Relaxed structures from a DFT study of OH adsorbed on Si-terminated TaSi2(10-12)

They can include metastable forms and reference structures, such as a clean host or a free molecule. Learned potentials proposed many of the starting structures, and made any amorphous part.

A slab (HOSi60Ta27), relaxed in rev-vdW-DF2 with the first 45 atoms held:
89
Lattice="14.3049 0 0 -4.6427 10.6756 0 0 0 22.5" pbc="T T F"
Si 10.787 1.638 6
Si 6.519 2.264 6.038
Si -0.298 5.197 6
Si 9.74 5.822 6.038
Si 2.923 8.755 6
Si -1.344 9.381 6.038
Si 13.721 0.529 6.488
Si 2.636 4.087 6.488
Si 5.857 7.646 6.488
Ta 8.317 0.564 6.88
Si 4.068 1.101 6.86
Ta 11.538 4.123 6.88
Si 7.289 4.66 6.86
Ta 0.454 7.681 6.88
Si 10.509 8.218 6.86
Ta 0.257 3.004 7.31
Ta 3.478 6.563 7.31
Ta 6.698 10.121 7.31
Ta 1.67 0.107 7.74
Ta 4.891 3.665 7.74
Ta 8.112 7.224 7.74
Si 9.069 3.049 7.759
Si -2.015 6.607 7.759
Si 1.205 10.166 7.759
Si 12.182 1.921 8.132
Si 1.098 5.48 8.132
Si 4.319 9.038 8.132
Si 6.761 2.045 8.581
Si 2.493 2.671 8.62
Si 9.981 5.604 8.581
Si 5.714 6.229 8.62
Si -1.103 9.162 8.581
Si 8.935 9.788 8.62
Si 9.695 0.936 9.069
Si -1.389 4.494 9.069
Si 1.831 8.053 9.069
Si 0.042 1.508 9.442
Si 3.263 5.067 9.442
Si 6.483 8.625 9.442
Ta 4.291 0.971 9.461
Ta 7.512 4.53 9.461
Ta 10.733 8.088 9.461
Ta 10.536 3.411 9.891
Ta -0.548 6.97 9.891
Ta 2.672 10.528 9.891
Ta 11.952 0.518 10.3
Si 5.045 3.444 10.309
Ta 0.864 4.075 10.298
Si 8.271 7.002 10.323
Ta 4.086 7.633 10.302
Si -2.8 10.562 10.319
Si 8.179 2.329 10.693
Si 11.403 5.887 10.692
Si 0.317 9.441 10.696
Si 12.768 3.094 11.171
Si 5.927 6.02 11.241
Si 1.698 6.646 11.172
Si 9.127 9.559 11.245
Si 4.91 10.211 11.177
Si 2.705 2.457 11.255
Si 5.65 1.37 11.714
Si 8.866 4.935 11.713
Si -2.23 8.461 11.762
Ta 0.267 1.433 12.013
Ta 3.511 4.967 12.021
Ta 6.715 8.532 12.021
Si 10.391 1.93 12.218
Si -0.662 5.474 12.176
Si 2.545 9.045 12.203
Ta 3.343 0.228 12.401
Ta 6.543 3.798 12.381
Ta 9.763 7.342 12.426
Ta 7.911 0.923 12.838
Ta 11.131 4.474 12.835
Ta 0.055 8.032 12.843
Si 12.181 0.273 12.934
Si 1.132 3.825 12.943
Si 4.354 7.373 12.947
Si 4.142 2.67 13.246
Si -3.662 9.922 13.164
Si 7.326 6.237 13.253
Si 12.759 2.648 13.579
Si 8.865 3.325 13.62
Si 1.676 6.192 13.574
Si -2.141 6.777 13.612
Si 4.853 9.734 13.577
Si 1.017 10.431 13.613
O 9.939 8.75 14.276
H 9.06 9.01 14.626

A slab (HOSi60Ta27), relaxed in rev-vdW-DF2 with the first 45 atoms held:
89
Lattice="14.3049 0 0 -4.6427 10.6756 0 0 0 22.5" pbc="T T F"
Si 10.787 1.638 6
Si 6.519 2.264 6.038
Si -0.298 5.197 6
Si 9.74 5.822 6.038
Si 2.923 8.755 6
Si -1.344 9.381 6.038
Si 13.721 0.529 6.488
Si 2.636 4.087 6.488
Si 5.857 7.646 6.488
Ta 8.317 0.564 6.88
Si 4.068 1.101 6.86
Ta 11.538 4.123 6.88
Si 7.289 4.66 6.86
Ta 0.454 7.681 6.88
Si 10.509 8.218 6.86
Ta 0.257 3.004 7.31
Ta 3.478 6.563 7.31
Ta 6.698 10.121 7.31
Ta 1.67 0.107 7.74
Ta 4.891 3.665 7.74
Ta 8.112 7.224 7.74
Si 9.069 3.049 7.759
Si -2.015 6.607 7.759
Si 1.205 10.166 7.759
Si 12.182 1.921 8.132
Si 1.098 5.48 8.132
Si 4.319 9.038 8.132
Si 6.761 2.045 8.581
Si 2.493 2.671 8.62
Si 9.981 5.604 8.581
Si 5.714 6.229 8.62
Si -1.103 9.162 8.581
Si 8.935 9.788 8.62
Si 9.695 0.936 9.069
Si -1.389 4.494 9.069
Si 1.831 8.053 9.069
Si 0.042 1.508 9.442
Si 3.263 5.067 9.442
Si 6.483 8.625 9.442
Ta 4.291 0.971 9.461
Ta 7.512 4.53 9.461
Ta 10.733 8.088 9.461
Ta 10.536 3.411 9.891
Ta -0.548 6.97 9.891
Ta 2.672 10.528 9.891
Ta 11.948 0.517 10.309
Si 5.039 3.438 10.308
Ta 0.862 4.071 10.3
Si 8.264 7.005 10.306
Ta 4.082 7.628 10.303
Si -2.817 10.558 10.308
Si 8.179 2.316 10.701
Si 11.391 5.889 10.701
Si 0.311 9.444 10.698
Si 12.777 3.082 11.163
Si 5.933 6.026 11.232
Si 1.692 6.633 11.17
Si 4.917 10.192 11.183
Si 2.702 2.458 11.256
Si 9.145 9.582 11.255
Si 5.64 1.361 11.72
Si 8.877 4.925 11.719
Si -2.218 8.479 11.706
Ta 0.29 1.407 12.019
Ta 3.513 4.963 12.021
Ta 6.733 8.523 12.021
Si 10.402 1.921 12.186
Si -0.705 5.478 12.185
Si 2.531 9.022 12.205
Ta 3.315 0.23 12.386
Ta 6.511 3.81 12.39
Ta 9.753 7.358 12.377
Ta 7.902 0.863 12.829
Ta 0.038 8.012 12.831
Si 1.123 3.821 12.938
Ta 11.144 4.463 12.871
Si 12.221 0.246 12.954
Si 4.365 7.344 12.951
Si 4.144 2.665 13.243
Si 7.321 6.247 13.247
Si -3.71 9.781 13.236
Si 8.733 3.193 13.543
Si 12.81 2.638 13.554
Si 1.674 6.191 13.574
Si -2.237 6.897 13.621
Si 4.847 9.685 13.58
Si 0.99 10.411 13.613
O 9.786 4.055 14.653
H 10.169 3.551 15.394

A slab (HOSi60Ta27), relaxed in rev-vdW-DF2 with the first 45 atoms held:
89
Lattice="14.3049 0 0 -4.6427 10.6756 0 0 0 22.5" pbc="T T F"
Si 10.787 1.638 6
Si 6.519 2.264 6.038
Si -0.298 5.197 6
Si 9.74 5.822 6.038
Si 2.923 8.755 6
Si -1.344 9.381 6.038
Si 13.721 0.529 6.488
Si 2.636 4.087 6.488
Si 5.857 7.646 6.488
Ta 8.317 0.564 6.88
Si 4.068 1.101 6.86
Ta 11.538 4.123 6.88
Si 7.289 4.66 6.86
Ta 0.454 7.681 6.88
Si 10.509 8.218 6.86
Ta 0.257 3.004 7.31
Ta 3.478 6.563 7.31
Ta 6.698 10.121 7.31
Ta 1.67 0.107 7.74
Ta 4.891 3.665 7.74
Ta 8.112 7.224 7.74
Si 9.069 3.049 7.759
Si -2.015 6.607 7.759
Si 1.205 10.166 7.759
Si 12.182 1.921 8.132
Si 1.098 5.48 8.132
Si 4.319 9.038 8.132
Si 6.761 2.045 8.581
Si 2.493 2.671 8.62
Si 9.981 5.604 8.581
Si 5.714 6.229 8.62
Si -1.103 9.162 8.581
Si 8.935 9.788 8.62
Si 9.695 0.936 9.069
Si -1.389 4.494 9.069
Si 1.831 8.053 9.069
Si 0.042 1.508 9.442
Si 3.263 5.067 9.442
Si 6.483 8.625 9.442
Ta 4.291 0.971 9.461
Ta 7.512 4.53 9.461
Ta 10.733 8.088 9.461
Ta 10.536 3.411 9.891
Ta -0.548 6.97 9.891
Ta 2.672 10.528 9.891
Ta 11.95 0.516 10.295
Si 5.05 3.446 10.31
Ta 0.864 4.072 10.298
Si 8.263 6.998 10.301
Ta 4.084 7.631 10.299
Si -2.802 10.577 10.313
Si 8.178 2.325 10.694
Si 11.41 5.877 10.688
Si 0.317 9.437 10.693
Si 12.771 3.084 11.162
Si 1.689 6.645 11.176
Si 4.916 10.198 11.171
Si 2.714 2.471 11.252
Si 5.92 6.02 11.272
Si 9.112 9.589 11.328
Si 5.658 1.369 11.711
Si 8.867 4.907 11.709
Si -2.217 8.473 11.747
Ta 0.296 1.441 12.001
Ta 3.509 4.972 12.021
Ta 6.732 8.526 12.027
Si 10.397 1.928 12.207
Si -0.684 5.493 12.204
Si 2.541 9.045 12.204
Ta 9.768 7.316 12.335
Ta 3.347 0.241 12.367
Ta 6.545 3.789 12.386
Ta 7.919 0.916 12.838
Ta 11.134 4.471 12.831
Ta 0.048 8.037 12.845
Si 12.195 0.289 12.935
Si 1.125 3.837 12.942
Si 4.332 7.386 12.94
Si 4.153 2.672 13.241
Si 7.404 6.232 13.237
Si -3.654 9.887 13.263
Si 12.802 2.679 13.568
Si 8.867 3.314 13.622
Si 1.672 6.198 13.578
Si -2.221 6.846 13.619
Si 4.903 9.758 13.576
Si 1.011 10.434 13.611
O -3.953 9.554 14.877
H -3.867 10.309 15.485

A slab (HOSi60Ta27), relaxed in rev-vdW-DF2 with the first 45 atoms held:
89
Lattice="14.3049 0 0 -4.6427 10.6756 0 0 0 22.5" pbc="T T F"
Si 10.787 1.638 6
Si 6.519 2.264 6.038
Si -0.298 5.197 6
Si 9.74 5.822 6.038
Si 2.923 8.755 6
Si -1.344 9.381 6.038
Si 13.721 0.529 6.488
Si 2.636 4.087 6.488
Si 5.857 7.646 6.488
Ta 8.317 0.564 6.88
Si 4.068 1.101 6.86
Ta 11.538 4.123 6.88
Si 7.289 4.66 6.86
Ta 0.454 7.681 6.88
Si 10.509 8.218 6.86
Ta 0.257 3.004 7.31
Ta 3.478 6.563 7.31
Ta 6.698 10.121 7.31
Ta 1.67 0.107 7.74
Ta 4.891 3.665 7.74
Ta 8.112 7.224 7.74
Si 9.069 3.049 7.759
Si -2.015 6.607 7.759
Si 1.205 10.166 7.759
Si 12.182 1.921 8.132
Si 1.098 5.48 8.132
Si 4.319 9.038 8.132
Si 6.761 2.045 8.581
Si 2.493 2.671 8.62
Si 9.981 5.604 8.581
Si 5.714 6.229 8.62
Si -1.103 9.162 8.581
Si 8.935 9.788 8.62
Si 9.695 0.936 9.069
Si -1.389 4.494 9.069
Si 1.831 8.053 9.069
Si 0.042 1.508 9.442
Si 3.263 5.067 9.442
Si 6.483 8.625 9.442
Ta 4.291 0.971 9.461
Ta 7.512 4.53 9.461
Ta 10.733 8.088 9.461
Ta 10.536 3.411 9.891
Ta -0.548 6.97 9.891
Ta 2.672 10.528 9.891
Ta 11.954 0.517 10.299
Si 5.046 3.445 10.308
Ta 0.864 4.073 10.297
Si 8.271 7.003 10.323
Ta 4.087 7.633 10.302
Si -2.803 10.564 10.319
Si 8.178 2.329 10.693
Si 11.4 5.884 10.692
Si 0.319 9.441 10.696
Si 12.767 3.092 11.17
Si 5.927 6.019 11.242
Si 1.699 6.646 11.171
Si 4.91 10.208 11.175
Si 2.707 2.459 11.254
Si 9.126 9.562 11.27
Si 5.652 1.37 11.712
Si 8.869 4.935 11.71
Si -2.224 8.46 11.744
Ta 0.269 1.439 12.01
Ta 3.512 4.967 12.023
Ta 6.714 8.531 12.018
Si 10.391 1.929 12.21
Si -0.657 5.47 12.177
Si 2.547 9.044 12.206
Ta 3.344 0.229 12.399
Ta 6.545 3.798 12.379
Ta 9.769 7.34 12.429
Ta 7.912 0.921 12.837
Ta 11.131 4.469 12.836
Ta 0.056 8.034 12.843
Si 12.169 0.27 12.937
Si 1.139 3.825 12.945
Si 4.357 7.381 12.947
Si 4.145 2.67 13.245
Si 7.33 6.234 13.25
Si -3.644 9.93 13.162
Si 12.757 2.639 13.579
Si 8.863 3.322 13.617
Si 1.683 6.199 13.574
Si -2.138 6.769 13.595
Si 4.873 9.749 13.578
Si 1.018 10.434 13.613
O 9.916 8.8 14.279
H 10.469 8.491 15.024
